Relaxed structures from a DFT study of a Si dangling bond (backed by two Si and one O) near the interface of HfO2/SiO2 on Si(001)

They can include metastable forms and reference structures, such as a clean host or a free molecule. Learned potentials proposed many of the starting structures, and made any amorphous part.

A reaction's end (H4Hf33O130Si122), relaxed in r2SCAN:
289
Lattice="10.8885 0 0 0 10.8885 0 1.0762 -0.3654 37.9438" pbc="T T T"
Si 4.272 9.351 0.147
Si 1.408 1.737 0.217
O 2.879 2.455 0.164
O 8.375 8.058 0.213
H 1.635 0.271 0.275
Si 3.981 3.682 0.308
Si 9.499 9.231 0.274
Si 2.051 7.006 0.356
Si 7.546 1.772 0.54
Si 7.213 6.959 0.514
Si 9.211 3.558 0.6
Si 0.302 8.107 1.54
Si 5.712 2.714 1.66
Si 3.034 5.371 1.693
Si 8.501 10.868 1.701
Si 8.334 5.351 1.802
Si 5.642 8.191 1.762
Si 0.125 2.717 1.864
Si 3.425 10.431 1.994
Si 9.835 6.75 2.997
Si 1.585 9.448 3.042
Si 4.407 1.338 3.082
Si 1.596 4.093 3.077
Si 4.378 6.723 3.102
Si 7.082 9.523 3.063
Si 9.811 1.234 3.188
Si 6.966 4.051 3.163
Si 2.966 2.683 4.4
Si 8.392 2.651 4.449
Si 0.254 5.431 4.447
Si 2.966 8.084 4.419
Si 8.46 8.117 4.376
Si 5.74 -0.036 4.47
Si 5.68 5.409 4.535
Si 0.302 10.793 4.497
Si 1.648 1.316 5.806
Si 7.065 1.32 5.846
Si 4.298 4.026 5.82
Si 9.774 4.038 5.786
Si 1.607 6.766 5.817
Si 7.099 6.784 5.803
Si 9.789 9.447 5.808
Si 4.337 9.471 5.782
Si 0.258 2.678 7.149
Si 8.435 -0.059 7.154
Si 2.997 -0.043 7.171
Si 5.683 2.681 7.165
Si 2.958 5.406 7.166
Si 8.431 5.4 7.171
Si 0.251 8.105 7.181
Si 5.714 8.131 7.16
Si 4.356 1.325 8.54
Si 9.776 1.313 8.511
Si 7.042 4.039 8.519
Si 1.604 4.057 8.519
Si 4.341 6.755 8.516
Si 1.615 9.476 8.517
Si 7.076 9.495 8.526
Si 9.781 6.757 8.551
Si 11.111 -0.072 9.859
Si 5.737 -0.024 9.886
Si 2.998 2.728 9.861
Si 8.39 2.661 9.871
Si 5.693 5.397 9.889
Si 11.137 5.395 9.902
Si 2.995 8.131 9.876
Si 8.412 8.126 9.902
Si 1.609 1.33 11.107
Si 9.722 4.04 11.217
Si 1.624 6.775 11.236
Si 7.03 6.771 11.249
Si 4.394 9.493 11.217
Si 7.066 1.314 11.307
Si 4.359 4.056 11.296
Si 9.749 9.489 11.291
Si 3.014 0.041 12.436
Si 11.098 2.611 12.453
Si 8.38 5.417 12.601
Si 3.003 5.471 12.623
Si 5.717 8.143 12.649
Si 11.153 8.128 12.604
Si 8.369 -0.082 12.716
Si 5.719 2.683 12.685
Si 1.563 4.001 13.727
Si 1.706 9.566 13.776
Si 4.321 1.273 13.967
Si 9.819 1.286 13.95
Si 9.771 6.774 13.958
Si 7.048 4.083 14.056
Si 4.285 6.887 14.063
Si 7.034 9.444 14.174
Si 2.656 2.483 15.087
Si 10.977 5.143 15.097
Si 0.592 0.149 15.186
Si 8.764 2.932 15.213
Si 5.878 5.738 15.326
Si 3.312 8.736 15.257
Si 5.132 10.359 15.275
Si 8.271 7.813 15.475
O 1.604 1.353 15.634
O 9.886 4.042 15.704
O 7.095 6.726 15.79
H 0.886 5.769 16.175
O 3.068 3.32 16.419
O 8.206 2.159 16.541
O 11.226 10.215 16.586
H 5.416 -0.105 16.676
O 5.105 5.406 16.723
O 2.522 8.624 16.725
O 8.938 8.094 16.957
Si 1.31 9.336 17.566
O 6.493 3.566 17.866
Si 7.866 2.72 18.021
Si 2.601 3.372 17.967
O 10.038 5.903 17.982
O 1.077 3.966 18.095
Si 5.319 4.647 18.125
Si 9.803 7.493 18.202
O 11.247 8.221 18.251
O 9.23 3.468 18.524
O 2.691 1.884 18.569
O 3.838 4.2 18.647
Si 10.509 4.492 18.654
O 1.976 10.247 18.724
O 7.419 1.527 18.989
O 5.95 5.577 19.29
Si 2.073 0.761 19.536
O 9.01 7.738 19.625
O 0.571 1.291 19.887
O 6.659 10.089 19.987
O 10.728 4.768 20.222
Si 7.527 0.561 20.264
O 9.127 0.282 20.423
Si 6.377 5.21 20.81
O 2.933 0.601 20.888
Si 10.386 1.058 21.047
O 7.822 4.557 21.089
Si 9.195 8.013 21.218
Hf 5.985 8.827 21.323
O 5.272 4.181 21.44
O 6.369 6.688 21.501
O 10.36 8.985 21.571
O 7.084 1.221 21.661
O 3.241 5.787 21.66
Hf 9.711 4.492 21.826
O 10.023 2.444 21.887
O 4.127 8.263 21.862
O 7.854 8.592 22.044
O 9.322 6.608 22.08
O 1.532 7.722 22.149
O 2.837 3.171 22.168
Si 3.875 4.394 22.191
O 11.033 0.31 22.333
Si 2.999 7.216 22.362
O 5.377 10.31 22.581
Hf 3.139 1.067 22.798
O 11.279 4.846 23.142
Hf 0.678 9.265 23.117
Hf 7.574 6.671 23.323
O 2.569 9.983 23.291
Hf 6.566 0.88 23.545
O 4.896 1.997 23.582
O 1.574 1.846 23.733
O 3.824 4.633 23.848
O 6.455 5.048 23.811
Hf 10.419 1.573 23.95
O 8.846 4.9 23.946
O 8.394 2.022 24.003
O 3.335 7.243 24.038
O 5.865 7.658 24.016
Hf 4.421 9.229 24.125
Hf 1.829 3.861 24.172
Hf 10.414 6.072 24.724
O 11.446 7.867 24.656
O 10.611 10.636 24.726
O 8.713 7.495 24.775
O 6.198 10.184 24.9
O 3.698 0.38 25.047
Hf 7.488 3.646 25.002
Hf 5.023 5.966 24.971
O 10.981 3.108 25.25
O 6.568 1.71 25.548
O 1.363 5.518 25.461
Hf 4.528 2.245 25.717
O 2.7 3.048 25.897
O 5.573 4.055 25.919
Hf 2.138 7.356 26.005
O 3.697 8.812 26.026
O 6.674 6.324 26.307
O 3.744 6.063 26.498
O 8.577 9.815 26.516
O 9.769 6.042 26.594
Hf 6.795 -0.199 26.764
O 1.43 0.814 26.832
Hf 8.277 7.634 26.77
Hf 10.498 10.461 26.78
O 7.977 3.808 26.895
O 1.262 9.162 26.86
Hf 2.997 10.517 26.892
O 9.899 1.494 27.03
Hf 0.917 2.755 27.151
O 4.671 0.933 27.344
O 6.473 8.859 27.556
Hf 6.488 4.966 27.874
O 9.956 7.995 28.003
O 1.925 6.945 28.063
O 7.246 1.182 28.192
O 10.371 3.963 28.182
O 2.218 3.835 28.311
Hf 8.856 2.549 28.369
O 4.882 3.716 28.431
Hf 3.359 5.511 28.482
O 8 6.226 28.523
Hf 9.933 5.905 28.735
O 5.201 6.433 28.84
O 2.75 9.769 28.857
O 10.595 10.378 28.862
Hf 11.702 8.558 28.968
Hf 5.575 1.936 29.193
O 0.9 1.912 29.317
O 7.27 3.522 29.39
Hf 5.736 8.37 29.383
O 5.388 10.532 29.65
O 3.707 1.562 29.883
O 11.045 6.989 30.103
Hf 2.324 3.012 30.19
O 9.262 1.947 30.264
O 2.889 5.15 30.372
O 7.351 8.231 30.36
Hf 3.586 10.414 30.507
Hf 10.871 0.541 30.562
O 9.494 4.751 30.675
O 4.375 8.524 30.888
O 0.891 9.413 30.876
O 5.81 2.581 31.226
Hf 7.89 3.306 31.387
O 1.917 0.914 31.565
O 0.995 3.745 31.615
Si 10.524 4.581 31.898
Si 7.675 8.448 31.927
O 3.445 3.422 32.083
O 7.043 4.989 32.086
Hf 11.128 7.93 32.134
O 9.852 0.132 32.248
O 2.353 7.266 32.248
O 9.137 7.892 32.2
O 7.427 10 32.278
Hf 2.462 5.238 32.438
Si 4.792 2.655 32.502
O 7.769 1.745 32.591
O 11.192 5.867 32.599
O 3.158 9.891 32.693
O 6.462 7.648 32.752
Si 8.377 0.289 32.888
O 4.23 1.16 32.853
O 4.681 6.001 32.928
Si 2.707 0.535 32.961
O 9.642 3.687 32.974
Hf 4.011 8.006 32.956
Si 6.328 5.998 33.092
O 5.417 3.356 33.839
O 11.16 8.751 33.939
O 1.856 0.884 34.252
O 2.415 5.235 34.399
O 8.252 0.101 34.511
O 7.102 5.913 34.528
Si 9.888 3.528 34.632
O 3.366 7.659 34.812
O 11.445 3.048 34.863
O 8.744 2.558 35.192
O 9.55 4.98 35.225
Si 1.867 2.134 35.297
O 3.444 2.593 35.268
O 9.205 7.527 35.259
Si 5.079 2.797 35.352
Si 2.406 6.479 35.43
Si 10.721 8.158 35.367
Si 7.791 1.273 35.521
O 6.174 1.576 35.472
Si 8.415 6.127 35.477
O 11.776 6.98 35.713
O 10.813 9.221 36.625
O 5.367 3.72 36.666
O 1.617 1.615 36.79
O 2.845 5.891 36.882
O 8.167 0.828 37.018
O 7.837 6.018 36.991
H 10.745 3.628 37.206
O 4.164 7.827 37.902

A reaction's end (H4Hf33O130Si122), relaxed in r2SCAN:
289
Lattice="10.8885 0 0 0 10.8885 0 1.0762 -0.3654 37.9438" pbc="T T T"
O 2.836 2.765 0.144
Si 4.128 9.51 0.075
O 8.166 8.194 0.248
Si 4.022 3.878 0.275
Si 1.995 7.085 0.349
Si 9.409 9.277 0.268
Si 1.616 1.713 0.424
Si 7.359 6.818 0.401
Si 7.508 1.828 0.556
Si 9.207 3.577 0.593
H 5.988 7.259 0.987
Si 0.216 8.162 1.524
Si 2.882 0.019 1.57
Si 5.659 2.798 1.637
Si 8.471 0.057 1.713
Si 3.019 5.507 1.706
Si 0.118 2.766 1.843
Si 8.373 5.357 1.852
Si 5.299 8.549 1.883
Si 4.249 1.392 2.957
Si 9.796 6.832 3.019
Si 1.51 9.578 2.965
Si 7.03 9.612 3.049
Si 1.557 4.187 3.057
Si 9.767 1.332 3.194
Si 6.888 4.125 3.154
Si 4.287 6.851 3.157
Si 5.605 0.063 4.385
Si 8.324 2.738 4.439
Si 2.92 2.765 4.362
Si 0.212 5.507 4.447
Si 2.848 8.231 4.399
Si 8.382 8.186 4.371
Si 0.235 -0.026 4.48
Si 5.621 5.506 4.529
Si 1.59 1.399 5.775
Si 6.962 1.392 5.788
Si 4.233 4.109 5.798
Si 9.715 4.117 5.775
Si 1.539 6.871 5.803
Si 7.037 6.861 5.808
Si 9.715 9.529 5.792
Si 4.257 9.571 5.759
Si 8.342 0.023 7.117
Si 11.087 2.749 7.128
Si 5.616 2.759 7.141
Si 2.895 5.497 7.14
Si 5.637 8.219 7.135
Si 2.93 0.048 7.158
Si 8.375 5.475 7.165
Si 11.063 8.187 7.172
Si 4.295 1.405 8.526
Si 9.701 1.385 8.477
Si 1.543 4.138 8.493
Si 6.981 4.108 8.501
Si 4.277 6.835 8.497
Si 9.719 6.833 8.546
Si 1.551 9.555 8.5
Si 7.005 9.572 8.506
Si 11.038 0.003 9.835
Si 2.936 2.809 9.841
Si 5.673 0.049 9.873
Si 8.331 2.73 9.854
Si 5.631 5.471 9.867
Si 11.079 5.466 9.889
Si 2.932 8.205 9.86
Si 8.343 8.202 9.885
Si 1.545 1.403 11.08
Si 9.667 4.106 11.202
Si 1.567 6.843 11.223
Si 6.97 6.839 11.234
Si 4.335 9.558 11.205
Si 7.01 1.381 11.292
Si 4.3 4.128 11.278
Si 9.687 9.559 11.273
Si 2.949 0.107 12.41
Si 11.045 2.677 12.44
Si 2.947 5.537 12.613
Si 8.323 5.482 12.585
Si 5.662 8.204 12.643
Si 11.092 8.196 12.586
Si 8.312 -0.017 12.705
Si 5.66 2.75 12.665
Si 1.514 4.06 13.72
Si 1.653 9.627 13.757
Si 4.264 1.331 13.94
Si 9.772 1.344 13.936
Si 9.718 6.835 13.943
Si 6.998 4.139 14.039
Si 4.237 6.937 14.058
Si 6.986 9.503 14.168
Si 2.61 2.536 15.075
Si 10.924 5.202 15.085
Si 0.544 0.203 15.178
Si 8.715 2.985 15.197
Si 3.263 8.79 15.231
Si 5.835 5.783 15.322
Si 5.077 10.42 15.254
Si 8.226 7.864 15.472
O 1.553 1.411 15.625
O 9.83 4.103 15.691
O 7.043 6.785 15.777
H 0.829 5.829 16.165
O 3.048 3.352 16.411
O 8.166 2.201 16.523
O 11.184 10.264 16.578
H 5.348 -0.033 16.654
O 5.097 5.424 16.731
O 2.472 8.661 16.695
O 8.897 8.114 16.96
Si 1.27 9.375 17.546
O 6.46 3.562 17.897
Si 7.846 2.732 18.018
Si 2.581 3.398 17.96
O 10.018 5.927 17.991
O 1.055 3.989 18.078
Si 5.301 4.663 18.132
Si 9.774 7.517 18.2
O 11.211 8.26 18.237
O 9.211 3.487 18.509
O 2.676 1.911 18.564
O 3.813 4.228 18.647
Si 10.49 4.51 18.648
O 1.958 10.273 18.702
O 7.437 1.517 18.978
O 5.941 5.588 19.299
Si 2.069 0.777 19.526
O 8.992 7.75 19.633
O 0.57 1.301 19.895
O 6.67 10.08 19.985
O 10.722 4.762 20.218
Si 7.535 0.555 20.258
O 9.133 0.27 20.431
Si 6.39 5.198 20.809
O 2.939 0.597 20.872
Si 10.391 1.046 21.055
O 7.834 4.54 21.078
Si 9.197 8.001 21.227
Hf 6.003 8.809 21.316
O 5.289 4.162 21.438
O 6.389 6.67 21.513
O 10.372 8.96 21.581
O 7.085 1.216 21.654
O 3.258 5.764 21.661
Hf 9.721 4.474 21.828
O 10.032 2.428 21.901
O 4.152 8.238 21.881
O 9.325 6.59 22.08
O 1.553 7.702 22.149
O 7.861 8.583 22.06
O 2.856 3.149 22.169
Si 3.894 4.373 22.192
O 11.042 0.288 22.334
Si 3.017 7.191 22.369
O 5.392 10.287 22.577
Hf 3.157 1.04 22.786
O 11.298 4.82 23.143
Hf 0.697 9.24 23.121
Hf 7.587 6.644 23.335
O 2.588 9.963 23.285
Hf 6.584 0.853 23.54
O 4.909 1.964 23.587
O 1.597 1.815 23.731
O 3.845 4.609 23.849
O 6.476 5.013 23.816
O 8.866 4.87 23.948
Hf 10.441 1.543 23.958
O 8.415 1.986 24.008
O 3.35 7.214 24.044
O 5.884 7.621 24.041
Hf 4.441 9.2 24.126
Hf 1.852 3.831 24.169
Hf 10.437 6.037 24.73
O 11.469 7.833 24.657
O 10.643 10.604 24.731
O 8.738 7.458 24.787
O 6.229 10.147 24.89
Hf 7.509 3.611 25.008
Hf 5.046 5.927 24.982
O 3.726 0.335 25.058
O 11.008 3.076 25.256
O 6.588 1.672 25.547
O 1.387 5.483 25.463
Hf 4.55 2.199 25.723
O 2.725 3.012 25.895
O 5.594 4.013 25.927
Hf 2.163 7.318 26.006
O 3.724 8.773 26.029
O 6.71 6.268 26.319
O 3.767 6.026 26.505
O 8.612 9.769 26.52
O 9.798 5.994 26.604
Hf 6.826 -0.25 26.756
O 1.466 0.774 26.845
Hf 8.306 7.585 26.782
Hf 10.531 10.418 26.785
O 8.006 3.755 26.9
O 1.289 9.118 26.866
Hf 3.029 10.472 26.906
O 9.935 1.451 27.026
Hf 0.95 2.714 27.152
O 4.701 0.885 27.352
O 6.507 8.809 27.553
Hf 6.518 4.911 27.887
O 9.981 7.943 28.018
O 1.951 6.902 28.067
O 7.279 1.126 28.187
O 10.401 3.91 28.193
O 2.251 3.793 28.313
Hf 8.887 2.492 28.368
O 4.913 3.659 28.449
Hf 3.387 5.474 28.489
O 8.031 6.168 28.544
Hf 9.964 5.851 28.745
O 5.236 6.382 28.841
O 2.778 9.717 28.867
O 10.632 10.333 28.87
Hf 0.841 8.51 28.974
Hf 5.61 1.874 29.199
O 0.943 1.863 29.344
O 7.308 3.461 29.395
Hf 5.784 8.32 29.387
O 5.425 10.472 29.655
O 3.743 1.495 29.894
O 11.078 6.932 30.109
Hf 2.379 2.965 30.188
O 9.291 1.876 30.263
O 2.926 5.112 30.377
O 7.4 8.199 30.367
Hf 3.622 10.352 30.518
Hf 10.915 0.486 30.582
O 9.549 4.662 30.716
O 4.417 8.456 30.881
O 0.926 9.354 30.884
O 5.861 2.496 31.231
Hf 7.943 3.226 31.384
O 1.957 0.845 31.608
O 1.075 3.684 31.629
Si 10.592 4.49 31.927
Si 7.726 8.39 31.938
O 3.513 3.371 32.064
O 7.085 4.915 32.052
Hf 11.178 7.856 32.134
O 9.185 7.824 32.205
O 9.889 0.088 32.269
O 2.404 7.203 32.257
O 7.475 9.934 32.322
Si 4.843 2.59 32.508
Hf 2.526 5.174 32.455
O 7.806 1.69 32.616
O 11.242 5.798 32.607
O 6.511 7.572 32.747
O 3.23 9.824 32.688
Si 8.418 0.236 32.919
O 4.274 1.106 32.879
O 4.734 5.927 32.936
Si 2.763 0.459 32.992
O 9.782 3.539 33.008
Hf 4.069 7.941 32.956
Si 6.383 5.918 33.07
O 5.447 3.313 33.841
O 11.205 8.722 33.925
O 1.951 0.739 34.323
O 2.433 5.193 34.418
O 8.284 0.069 34.544
O 7.211 5.806 34.478
Si 10.015 3.4 34.67
O 3.422 7.602 34.807
O 11.526 2.842 35.042
O 8.797 2.523 35.228
O 9.718 4.907 35.16
O 9.269 7.45 35.218
O 3.498 2.521 35.322
Si 1.975 1.925 35.443
Si 5.121 2.796 35.372
Si 8.545 6.015 35.384
Si 2.445 6.446 35.438
Si 10.758 8.138 35.351
Si 7.825 1.249 35.548
O 6.217 1.582 35.516
O 11.83 6.99 35.731
O 5.432 3.814 36.612
O 10.752 9.197 36.612
O 1.871 1.256 36.914
O 2.863 5.882 36.906
O 8.008 5.852 36.913
O 8.187 0.81 37.049
H 10.724 3.695 37.21
O 4.04 7.942 37.856

A reaction's end (H4Hf33O130Si122), relaxed in r2SCAN:
289
Lattice="10.8885 0 0 0 10.8885 0 1.0762 -0.3654 37.9438" pbc="T T T"
O 2.912 2.594 0.197
O 8.32 8.116 0.187
Si 9.474 9.257 0.242
Si 4.017 3.805 0.294
Si 2.01 6.977 0.324
Si 1.558 1.688 0.382
Si 7.568 1.807 0.541
Si 7.166 7.008 0.493
Si 9.219 3.606 0.587
Si 2.675 10.634 1.268
Si 0.261 8.117 1.504
Si 5.765 2.852 1.623
Si 5.552 8.288 1.625
Si 8.506 0.018 1.696
Si 3.036 5.435 1.71
Si 0.124 2.765 1.846
Si 8.324 5.417 1.768
H 3.662 0.737 2.094
Si 9.799 6.8 2.983
Si 1.525 9.51 2.974
Si 7.025 9.554 2.98
Si 1.573 4.158 3.063
Si 4.377 6.831 3.059
Si 9.794 1.3 3.178
Si 4.514 1.587 3.155
Si 6.981 4.149 3.17
Si 2.939 8.184 4.346
Si 8.41 8.183 4.337
Si 5.709 0.003 4.414
Si 8.378 2.716 4.438
Si 2.927 2.78 4.416
Si 0.231 5.499 4.431
Si 5.653 5.503 4.507
Si 0.271 10.84 4.467
Si 4.293 9.543 5.749
Si 1.621 1.359 5.786
Si 7.028 1.378 5.803
Si 4.286 4.118 5.812
Si 9.757 4.102 5.773
Si 1.592 6.86 5.765
Si 7.075 6.853 5.787
Si 9.748 9.505 5.777
Si 8.397 0.001 7.125
Si 0.236 2.734 7.128
Si 5.658 2.74 7.14
Si 2.927 5.495 7.138
Si 0.222 8.167 7.147
Si 5.681 8.202 7.128
Si 2.971 0.018 7.159
Si 8.406 5.462 7.153
Si 4.332 1.387 8.522
Si 9.744 1.37 8.484
Si 1.582 4.124 8.489
Si 7.019 4.095 8.498
Si 4.315 6.826 8.495
Si 9.761 6.817 8.528
Si 1.584 9.531 8.496
Si 7.044 9.556 8.503
Si 11.079 -0.015 9.836
Si 2.973 2.792 9.837
Si 5.71 0.033 9.87
Si 8.366 2.716 9.853
Si 5.666 5.456 9.864
Si 11.112 5.45 9.881
Si 2.966 8.19 9.861
Si 8.384 8.184 9.876
Si 1.581 1.389 11.08
Si 9.7 4.094 11.199
Si 1.599 6.826 11.219
Si 7.007 6.824 11.228
Si 4.368 9.547 11.204
Si 7.043 1.367 11.29
Si 4.334 4.113 11.276
Si 9.721 9.543 11.27
Si 2.983 0.095 12.413
Si 11.075 2.663 12.438
Si 2.977 5.52 12.61
Si 8.355 5.468 12.584
Si 5.694 8.19 12.636
Si 11.124 8.178 12.585
Si 8.343 -0.033 12.701
Si 5.692 2.736 12.664
Si 1.541 4.047 13.719
Si 1.682 9.613 13.753
Si 4.295 1.32 13.945
Si 9.798 1.331 13.934
Si 9.747 6.821 13.944
Si 7.026 4.127 14.039
Si 4.265 6.926 14.053
Si 7.013 9.489 14.164
Si 2.633 2.523 15.077
Si 10.951 5.186 15.086
Si 0.568 0.188 15.172
Si 8.74 2.971 15.2
Si 3.288 8.779 15.233
Si 5.857 5.772 15.32
Si 5.106 10.406 15.254
Si 8.25 7.852 15.47
O 1.58 1.392 15.619
O 9.858 4.086 15.69
O 7.068 6.771 15.775
H 0.855 5.812 16.167
O 3.055 3.343 16.415
O 8.185 2.19 16.524
O 11.204 10.249 16.57
H 5.383 -0.051 16.655
O 5.109 5.42 16.724
O 2.494 8.654 16.697
O 8.916 8.111 16.957
Si 1.288 9.365 17.546
O 6.47 3.558 17.881
Si 7.854 2.726 18.017
Si 2.586 3.392 17.964
O 10.028 5.922 17.988
O 1.062 3.986 18.084
Si 5.309 4.657 18.127
Si 9.787 7.512 18.201
O 11.228 8.25 18.235
O 9.217 3.483 18.51
O 2.677 1.907 18.571
O 3.823 4.222 18.643
Si 10.495 4.506 18.652
O 1.967 10.269 18.702
O 7.435 1.518 18.979
O 5.947 5.579 19.295
Si 2.067 0.772 19.531
O 9.001 7.748 19.629
O 0.564 1.29 19.892
O 6.658 10.083 19.987
O 10.718 4.762 20.222
Si 7.526 0.556 20.262
O 9.124 0.27 20.435
Si 6.38 5.197 20.812
O 2.931 0.596 20.879
Si 10.384 1.045 21.055
O 7.823 4.539 21.085
Si 9.19 8.002 21.225
Hf 5.989 8.813 21.319
O 5.274 4.166 21.439
O 6.374 6.672 21.511
O 10.36 8.965 21.584
O 7.074 1.217 21.657
O 3.243 5.768 21.662
Hf 9.711 4.476 21.831
O 10.023 2.429 21.898
O 4.136 8.241 21.875
O 9.314 6.592 22.079
O 7.851 8.582 22.054
O 2.842 3.152 22.171
Si 3.878 4.376 22.194
O 1.539 7.706 22.15
O 11.035 0.291 22.337
Si 3.004 7.196 22.368
O 5.381 10.289 22.581
Hf 3.141 1.045 22.794
O 11.283 4.824 23.147
Hf 0.683 9.243 23.125
Hf 7.574 6.648 23.334
O 2.575 9.965 23.289
Hf 6.569 0.858 23.544
O 4.895 1.969 23.589
O 1.58 1.822 23.736
O 6.461 5.02 23.819
O 3.829 4.613 23.851
O 8.85 4.874 23.949
Hf 10.424 1.549 23.958
O 8.398 1.993 24.009
O 3.337 7.219 24.044
O 5.87 7.628 24.036
Hf 4.427 9.205 24.13
Hf 1.836 3.837 24.176
Hf 10.418 6.041 24.736
O 11.451 7.836 24.659
O 10.621 10.61 24.732
O 8.718 7.462 24.79
O 6.208 10.155 24.897
Hf 7.492 3.617 25.014
Hf 5.03 5.935 24.982
O 3.706 0.345 25.058
O 10.987 3.081 25.258
O 1.368 5.488 25.468
O 6.572 1.68 25.551
Hf 4.532 2.207 25.728
O 2.706 3.017 25.899
O 5.576 4.021 25.927
Hf 2.145 7.325 26.008
O 3.704 8.78 26.031
O 6.686 6.28 26.323
O 3.748 6.031 26.503
O 8.588 9.775 26.524
O 9.775 5.999 26.608
Hf 6.804 -0.241 26.765
O 1.442 0.78 26.846
Hf 8.283 7.593 26.787
Hf 10.508 10.426 26.788
O 7.982 3.764 26.907
O 1.268 9.126 26.867
Hf 3.007 10.479 26.907
O 9.909 1.458 27.034
Hf 0.923 2.719 27.157
O 4.68 0.891 27.355
O 6.481 8.821 27.565
Hf 6.495 4.92 27.892
O 9.959 7.95 28.018
O 1.932 6.908 28.066
O 7.253 1.136 28.197
O 10.376 3.918 28.2
O 2.227 3.792 28.314
Hf 8.862 2.501 28.38
O 4.891 3.667 28.447
Hf 3.364 5.474 28.485
O 8.008 6.178 28.547
Hf 9.94 5.859 28.75
O 5.207 6.391 28.847
O 2.762 9.721 28.866
O 10.605 10.337 28.871
Hf 0.822 8.516 28.973
Hf 5.582 1.881 29.208
O 0.91 1.869 29.341
O 7.282 3.474 29.405
Hf 5.744 8.331 29.397
O 5.391 10.488 29.665
O 3.711 1.508 29.896
O 11.056 6.941 30.108
Hf 2.34 2.972 30.195
O 9.266 1.888 30.273
O 2.889 5.115 30.371
O 7.358 8.202 30.374
Hf 3.587 10.361 30.527
Hf 10.883 0.494 30.581
O 9.515 4.676 30.726
O 4.389 8.476 30.904
O 0.91 9.366 30.88
O 5.832 2.507 31.241
Hf 7.909 3.25 31.397
O 1.925 0.859 31.6
O 1.031 3.694 31.64
Si 10.555 4.514 31.944
Si 7.691 8.404 31.943
O 3.481 3.384 32.065
O 7.05 4.929 32.083
Hf 11.146 7.874 32.134
O 9.155 7.844 32.197
O 9.865 0.09 32.269
O 2.376 7.219 32.259
O 7.445 9.952 32.314
Hf 2.494 5.191 32.444
Si 4.808 2.601 32.513
O 7.792 1.706 32.621
O 11.215 5.822 32.609
O 3.181 9.838 32.712
O 6.483 7.59 32.763
Si 8.394 0.246 32.919
O 4.234 1.118 32.882
O 4.7 5.947 32.944
Si 2.72 0.478 32.992
O 9.726 3.607 33.045
Hf 4.028 7.955 32.986
Si 6.35 5.94 33.098
O 5.411 3.313 33.851
O 11.176 8.718 33.926
O 1.889 0.793 34.305
O 2.391 5.163 34.403
O 8.26 0.07 34.543
O 7.149 5.835 34.517
Si 9.945 3.454 34.708
O 3.368 7.57 34.825
O 11.471 2.901 35.043
O 8.753 2.524 35.238
O 9.222 7.477 35.235
O 3.459 2.535 35.334
O 9.604 4.925 35.268
Si 1.916 1.979 35.42
Si 5.087 2.78 35.374
Si 2.387 6.404 35.437
Si 10.726 8.132 35.352
O 6.182 1.564 35.513
Si 8.451 6.07 35.475
Si 7.794 1.243 35.55
O 11.775 6.956 35.717
O 5.395 3.769 36.638
O 10.805 9.217 36.591
O 1.802 1.314 36.892
O 2.772 5.788 36.896
O 7.849 5.997 36.981
O 8.16 0.808 37.054
H 10.789 3.666 37.205
O 4.131 7.741 37.778
Si 5.271 8.989 37.828
